Relaxed structures from a DFT study of gaseous BS; name: boron monosulfide

They can include metastable forms and fragments. An ion may have rearranged or come apart. Learned potentials proposed many of the starting structures.

The neutral form of BS (1 B and 1 S atoms, doublet), relaxed in ωB97X-D3(BJ):
2
pbc="F F F"
B 0.472 0.634 0.138
S -0.472 -0.634 -0.138

The cation of BS (1 B and 1 S atoms, charge +1, triplet), relaxed in ωB97X-D3(BJ):
2
pbc="F F F"
B 0.48 0.691 0.128
S -0.48 -0.691 -0.128

The anion of BS (1 B and 1 S atoms, charge -1, singlet), relaxed in ωB97X-D3(BJ):
2
pbc="F F F"
B 0.496 0.661 0.151
S -0.496 -0.661 -0.151
